Relaxed surfaces of GaK3Sb2 (Ibam)

Miller indices refer to the conventional cell with roughly a = 8.2 Å, b = 15.2 Å, c = 7.1 Å. A slab's termination, or an adsorbate's site, needn't be the most stable one. Unless it was free, the lattice is the bulk crystal's, which may come from another functional.

A (010) slab (4 Ga, 12 K and 8 Sb atoms), relaxed in r2SCAN+rVV10:
24
Lattice="7.2293 0 0 0 8.5169 0 0 0 27.838" pbc="T T F"
K 3.615 2.656 7.827
K 0 5.86 7.827
Sb 0 2.67 8.95
Sb 3.615 5.847 8.95
K 1.807 0 10.343
K 5.422 0 10.343
Ga 1.807 4.258 10.295
Ga 5.422 4.258 10.295
Sb 3.615 2.677 11.631
Sb 0 5.839 11.631
K 0 2.643 12.819
K 3.615 5.874 12.819
K 3.615 1.616 15.019
K 0 6.901 15.019
Sb 0 1.581 16.207
Sb 3.615 6.936 16.207
Ga 1.807 0 17.543
Ga 5.422 0 17.543
K 1.807 4.258 17.495
K 5.422 4.258 17.495
Sb 3.615 1.588 18.888
Sb 0 6.929 18.888
K 0 1.602 20.011
K 3.615 6.915 20.011

A (141) slab (8 Ga, 24 K and 16 Sb atoms), relaxed in r2SCAN+rVV10:
48
Lattice="11.1714 0 0 3.7708 13.1871 0 0 0 30.0016" pbc="T T F"
K 8.917 7.812 7.951
K 5.893 10.121 9.726
Sb 11.429 6.653 9.844
Ga 11.722 9.261 10.132
Sb 6.73 6.376 10.264
K 9.155 3.97 10.546
K 11.224 12.814 10.591
Sb 13.795 10.64 10.723
K 3.496 7.332 10.849
Sb 9.207 10.021 10.798
K 4.236 3.5 10.877
Ga 9.117 7.307 11.199
Ga 6.724 5.114 12.704
Sb 6.767 2.357 12.841
K 12.337 5.176 12.857
Sb 2.005 1.815 13.334
K 11.482 8.995 13.333
K 8.16 12.569 13.347
K 6.556 8.475 13.443
Sb 9.093 6.14 13.651
K 3.516 12.056 13.751
Sb 4.368 5.552 14.012
Ga 4.388 2.8 14.247
K 9.987 2.836 14.324
K 7.677 0.504 15.678
Ga 2.105 0.54 15.754
Sb 5.896 10.975 15.99
K 6.748 4.471 16.25
Sb 12.343 10.386 16.35
K 3.708 8.051 16.558
Sb 4.488 1.524 16.668
K 2.104 3.957 16.654
K 9.953 7.532 16.668
K 9.098 11.35 17.145
Sb 10.897 0.982 17.16
Ga 3.54 11.412 17.298
Ga 12.319 9.22 18.802
K 6.028 13.027 19.125
Sb 12.228 6.506 19.204
K 6.768 9.195 19.152
Sb 7.64 5.887 19.278
K 10.212 3.712 19.411
K 12.28 12.556 19.456
Sb 3.534 10.151 19.738
Ga 9.714 7.265 19.87
Sb 10.006 9.873 20.158
K 4.371 6.405 20.276
K 12.518 8.715 22.05
